Relaxed structures from a DFT study of hexafluoroacetylacetone (enol) adsorbed on Ge(100)-(2×1), with one H on each dimer atom

They can include metastable forms and reference structures, such as a clean host or a free molecule. Learned potentials proposed many of the starting structures, and made any amorphous part.

A slab (C5F6Ge56H26O2), relaxed in r2SCAN+rVV10 with the first 32 atoms held:
95
Lattice="11.3135 0 0 0 11.3135 0 0 0 32" pbc="T T F"
H 3.677 0.849 5.007
H 9.331 0.846 5
H 4.808 1.98 5.007
H 10.467 1.982 5
H 0.846 3.674 5
H 6.505 3.677 5.007
H 1.982 4.811 5
H 7.637 4.808 5.007
H 3.674 6.503 5
H 9.334 6.505 5.007
H 4.811 7.639 5
H 10.465 7.637 5.007
H 0.849 9.334 5.007
H 6.503 9.331 5
H 1.98 10.465 5.007
H 7.639 10.467 5
Ge 2.828 0 5.937
Ge 8.485 0 5.937
Ge 0 2.828 5.937
Ge 5.657 2.828 5.937
Ge 2.828 5.657 5.937
Ge 8.485 5.657 5.937
Ge 0 8.485 5.937
Ge 5.657 8.485 5.937
Ge 1.414 1.414 7.352
Ge 7.071 1.414 7.352
Ge 4.243 4.243 7.352
Ge 9.899 4.243 7.352
Ge 1.414 7.071 7.352
Ge 7.071 7.071 7.352
Ge 4.243 9.899 7.352
Ge 9.899 9.899 7.352
Ge 11.293 0.024 8.757
Ge 8.509 2.809 8.757
Ge 2.806 2.852 8.759
Ge 0.023 5.634 8.759
Ge 5.634 5.678 8.759
Ge 2.849 8.462 8.758
Ge 8.463 8.505 8.757
Ge 5.677 11.291 8.757
Ge 4.243 1.415 10.083
Ge 7.072 4.243 10.084
Ge 9.9 7.071 10.083
Ge 1.415 9.901 10.083
Ge 7.067 9.895 10.248
Ge 9.91 1.425 10.251
Ge 1.42 4.248 10.258
Ge 4.231 7.059 10.255
Ge 2.828 0.002 11.446
Ge 5.655 2.831 11.444
Ge 8.488 5.657 11.447
Ge 0.003 8.483 11.443
Ge 8.49 0.005 11.685
Ge 0.012 2.84 11.724
Ge 2.824 5.652 11.74
Ge 5.645 8.473 11.701
Ge 1.507 1.337 13.015
Ge 7.006 1.492 12.975
Ge 4.332 4.151 13.025
Ge 9.822 4.335 13.016
Ge 7.136 6.983 12.993
Ge 1.323 7.161 13.024
Ge 9.977 9.835 12.975
Ge 4.155 9.964 12.992
Ge 5.171 0.489 14.232
Ge 8.974 7.999 14.232
Ge 3.418 2.245 14.26
Ge 7.967 3.342 14.25
Ge 6.209 5.105 14.263
Ge 10.731 6.247 14.259
Ge 2.277 9.037 14.263
Ge 0.514 10.795 14.25
H 1.224 4.053 15.543
H 5.546 0.121 15.678
H 3.117 2.551 15.738
H 8.331 2.952 15.691
O 2.431 5.253 15.71
H 5.88 5.45 15.721
H 11.038 5.949 15.738
H 8.606 8.374 15.678
H 2.622 8.707 15.72
H 0.126 11.158 15.691
O 0.596 3.433 16.013
F 4.159 6.986 16.747
C 2.478 5.304 16.94
C 0.788 3.631 17.293
C 3.459 6.278 17.622
C 1.678 4.513 17.823
F 0.091 1.468 17.879
F 9.918 3.043 17.914
C 11.205 2.762 18.153
F 4.316 5.593 18.4
F 2.783 7.128 18.415
H 1.773 4.614 18.892
F 0.127 2.956 19.454

A slab (C5F6Ge56H26O2), relaxed in r2SCAN+rVV10 with the first 32 atoms held:
95
Lattice="11.3135 0 0 0 11.3135 0 0 0 32" pbc="T T F"
H 3.677 0.849 5.007
H 9.331 0.846 5
H 4.808 1.98 5.007
H 10.467 1.982 5
H 0.846 3.674 5
H 6.505 3.677 5.007
H 1.982 4.811 5
H 7.637 4.808 5.007
H 3.674 6.503 5
H 9.334 6.505 5.007
H 4.811 7.639 5
H 10.465 7.637 5.007
H 0.849 9.334 5.007
H 6.503 9.331 5
H 1.98 10.465 5.007
H 7.639 10.467 5
Ge 2.828 0 5.937
Ge 8.485 0 5.937
Ge 0 2.828 5.937
Ge 5.657 2.828 5.937
Ge 2.828 5.657 5.937
Ge 8.485 5.657 5.937
Ge 0 8.485 5.937
Ge 5.657 8.485 5.937
Ge 1.414 1.414 7.352
Ge 7.071 1.414 7.352
Ge 4.243 4.243 7.352
Ge 9.899 4.243 7.352
Ge 1.414 7.071 7.352
Ge 7.071 7.071 7.352
Ge 4.243 9.899 7.352
Ge 9.899 9.899 7.352
Ge 11.292 0.022 8.758
Ge 2.806 2.85 8.757
Ge 8.508 2.807 8.758
Ge 0.021 5.634 8.758
Ge 5.636 5.68 8.758
Ge 2.852 8.464 8.758
Ge 8.461 8.507 8.757
Ge 5.678 11.29 8.759
Ge 4.241 1.413 10.084
Ge 7.073 4.245 10.083
Ge 9.895 7.069 10.08
Ge 1.416 9.901 10.083
Ge 9.899 1.413 10.254
Ge 1.414 4.241 10.252
Ge 4.246 7.074 10.255
Ge 7.068 9.897 10.256
Ge 5.658 2.829 11.439
Ge 8.483 5.658 11.45
Ge 11.309 8.484 11.434
Ge 2.828 0.001 11.451
Ge -0.001 2.828 11.714
Ge 2.832 5.656 11.706
Ge 5.66 8.484 11.725
Ge 8.483 11.311 11.712
Ge 1.494 1.334 13.008
Ge 6.989 1.499 12.998
Ge 4.329 4.162 12.994
Ge 9.817 4.324 13.003
Ge 7.156 6.986 13.018
Ge 1.327 7.149 12.985
Ge 9.98 9.812 12.995
Ge 4.161 9.984 13.012
Ge 2.281 9.016 14.241
Ge 5.12 0.546 14.258
Ge 3.356 2.311 14.259
Ge 7.954 3.358 14.261
Ge 6.186 5.12 14.267
Ge 10.79 6.185 14.257
Ge 9.029 7.95 14.265
Ge 0.52 10.782 14.258
H 5.512 0.19 15.703
H 2.991 2.709 15.698
H 8.331 2.974 15.703
H 5.798 5.476 15.711
H 11.178 5.811 15.698
H 8.686 8.333 15.713
H 2.626 8.607 15.68
H 0.13 11.14 15.702
F 5.828 8.409 15.868
C 5.88 8.577 17.205
F 2.133 0.819 17.508
F 6.608 9.668 17.455
F 6.5 7.521 17.73
C 4.467 8.717 17.738
O 3.838 7.575 17.826
H 4.48 10.84 17.903
C 3.907 9.931 18.003
H 2.897 7.812 18.107
C 2.523 9.953 18.35
O 1.82 8.947 18.472
C 1.886 0.025 18.568
F 0.576 11.262 18.743
F 2.432 0.612 19.648

A slab (C5F6Ge56H26O2), relaxed in r2SCAN+rVV10 with the first 32 atoms held:
95
Lattice="11.3135 0 0 0 11.3135 0 0 0 32" pbc="T T F"
H 3.677 0.849 5.007
H 9.331 0.846 5
H 4.808 1.98 5.007
H 10.467 1.982 5
H 0.846 3.674 5
H 6.505 3.677 5.007
H 1.982 4.811 5
H 7.637 4.808 5.007
H 3.674 6.503 5
H 9.334 6.505 5.007
H 4.811 7.639 5
H 10.465 7.637 5.007
H 0.849 9.334 5.007
H 6.503 9.331 5
H 1.98 10.465 5.007
H 7.639 10.467 5
Ge 2.828 0 5.937
Ge 8.485 0 5.937
Ge 0 2.828 5.937
Ge 5.657 2.828 5.937
Ge 2.828 5.657 5.937
Ge 8.485 5.657 5.937
Ge 0 8.485 5.937
Ge 5.657 8.485 5.937
Ge 1.414 1.414 7.352
Ge 7.071 1.414 7.352
Ge 4.243 4.243 7.352
Ge 9.899 4.243 7.352
Ge 1.414 7.071 7.352
Ge 7.071 7.071 7.352
Ge 4.243 9.899 7.352
Ge 9.899 9.899 7.352
Ge 11.29 0.022 8.758
Ge 8.506 2.806 8.758
Ge 2.807 2.851 8.757
Ge 0.022 5.635 8.758
Ge 5.634 5.679 8.758
Ge 2.85 8.463 8.758
Ge 8.463 8.509 8.757
Ge 5.68 11.291 8.759
Ge 4.244 1.415 10.083
Ge 7.069 4.241 10.083
Ge 9.9 7.075 10.082
Ge 1.411 9.897 10.082
Ge 9.896 1.412 10.255
Ge 1.415 4.242 10.252
Ge 4.242 7.071 10.254
Ge 7.074 9.901 10.256
Ge 5.657 2.828 11.449
Ge 8.483 5.661 11.438
Ge 11.311 8.487 11.45
Ge 2.827 11.312 11.437
Ge -0.001 2.826 11.707
Ge 2.828 5.657 11.713
Ge 5.659 8.486 11.711
Ge 8.487 11.312 11.723
Ge 1.493 1.327 12.993
Ge 6.988 1.496 13.011
Ge 4.322 4.162 13.004
Ge 9.82 4.331 12.988
Ge 7.156 6.99 13
Ge 1.332 7.153 13.002
Ge 9.983 9.814 13.016
Ge 4.159 9.982 12.994
Ge 7.956 3.373 14.246
Ge 5.111 0.536 14.253
Ge 3.347 2.299 14.254
Ge 6.185 5.131 14.261
Ge 10.782 6.186 14.26
Ge 9.014 7.949 14.269
Ge 2.303 9.014 14.258
Ge 0.541 10.779 14.263
H 5.458 0.144 15.698
H 2.955 2.66 15.695
H 8.367 3.021 15.685
H 5.815 5.506 15.706
H 11.158 5.797 15.7
H 8.628 8.307 15.712
H 2.686 8.639 15.7
H 0.194 11.16 15.711
F 8.591 0.032 15.862
C 8.718 0.136 17.201
F 9.594 1.119 17.454
F 9.22 10.309 17.661
C 7.333 0.43 17.807
H 7.656 2.598 17.855
F 4.141 3.71 17.871
C 6.965 1.789 18.024
O 6.59 10.779 18.018
C 5.688 2.034 18.437
H 5.264 0.233 18.464
F 6.119 4.353 18.484
O 4.793 1.109 18.656
C 5.166 3.438 18.688
F 4.734 3.554 19.949

A slab (C5F6Ge56H26O2), relaxed in r2SCAN+rVV10 with the first 32 atoms held:
95
Lattice="11.3135 0 0 0 11.3135 0 0 0 32" pbc="T T F"
H 3.677 0.849 5.007
H 9.331 0.846 5
H 4.808 1.98 5.007
H 10.467 1.982 5
H 0.846 3.674 5
H 6.505 3.677 5.007
H 1.982 4.811 5
H 7.637 4.808 5.007
H 3.674 6.503 5
H 9.334 6.505 5.007
H 4.811 7.639 5
H 10.465 7.637 5.007
H 0.849 9.334 5.007
H 6.503 9.331 5
H 1.98 10.465 5.007
H 7.639 10.467 5
Ge 2.828 0 5.937
Ge 8.485 0 5.937
Ge 0 2.828 5.937
Ge 5.657 2.828 5.937
Ge 2.828 5.657 5.937
Ge 8.485 5.657 5.937
Ge 0 8.485 5.937
Ge 5.657 8.485 5.937
Ge 1.414 1.414 7.352
Ge 7.071 1.414 7.352
Ge 4.243 4.243 7.352
Ge 9.899 4.243 7.352
Ge 1.414 7.071 7.352
Ge 7.071 7.071 7.352
Ge 4.243 9.899 7.352
Ge 9.899 9.899 7.352
Ge 11.291 0.021 8.758
Ge 8.507 2.806 8.757
Ge 2.806 2.852 8.758
Ge 0.023 5.635 8.758
Ge 5.634 5.679 8.759
Ge 2.851 8.461 8.757
Ge 8.463 8.507 8.759
Ge 5.678 11.292 8.758
Ge 4.243 1.416 10.083
Ge 7.07 4.242 10.083
Ge 9.9 7.07 10.083
Ge 1.413 9.895 10.082
Ge 9.898 1.414 10.252
Ge 1.417 4.247 10.255
Ge 4.24 7.069 10.256
Ge 7.068 9.898 10.254
Ge 5.656 2.83 11.447
Ge 8.484 5.657 11.442
Ge 0.002 8.482 11.447
Ge 2.829 11.31 11.438
Ge 8.483 -0.001 11.71
Ge -0.001 2.832 11.707
Ge 2.828 5.659 11.724
Ge 5.655 8.482 11.715
Ge 1.493 1.33 12.987
Ge 6.99 1.496 13.001
Ge 4.331 4.164 13.01
Ge 9.816 4.325 12.998
Ge 7.152 6.985 13.002
Ge 1.331 7.158 13.016
Ge 9.978 9.816 12.997
Ge 4.156 9.98 13.001
Ge 3.363 2.285 14.24
Ge 5.128 0.525 14.257
Ge 7.958 3.357 14.26
Ge 6.196 5.123 14.27
Ge 10.775 6.188 14.261
Ge 9.012 7.955 14.26
Ge 2.289 9.032 14.268
Ge 0.522 10.791 14.253
H 5.494 0.157 15.706
H 2.965 2.636 15.683
H 8.342 2.977 15.701
H 5.841 5.499 15.715
H 11.133 5.8 15.707
H 8.636 8.333 15.703
H 2.665 8.687 15.717
H 0.133 11.179 15.689
F 2.853 5.784 15.807
C 2.975 5.902 17.146
F 3.994 6.715 17.401
F 1.852 6.466 17.61
C 3.203 4.502 17.744
O 4.37 4.105 17.834
H 1.059 4.111 17.993
C 2.06 3.722 18.086
F 1.285 0.344 18.168
H 4.12 2.633 18.345
C 2.286 2.44 18.498
O 3.469 1.905 18.619
F 11.282 2.01 18.607
C 1.168 1.48 18.862
F 1.224 1.179 20.166
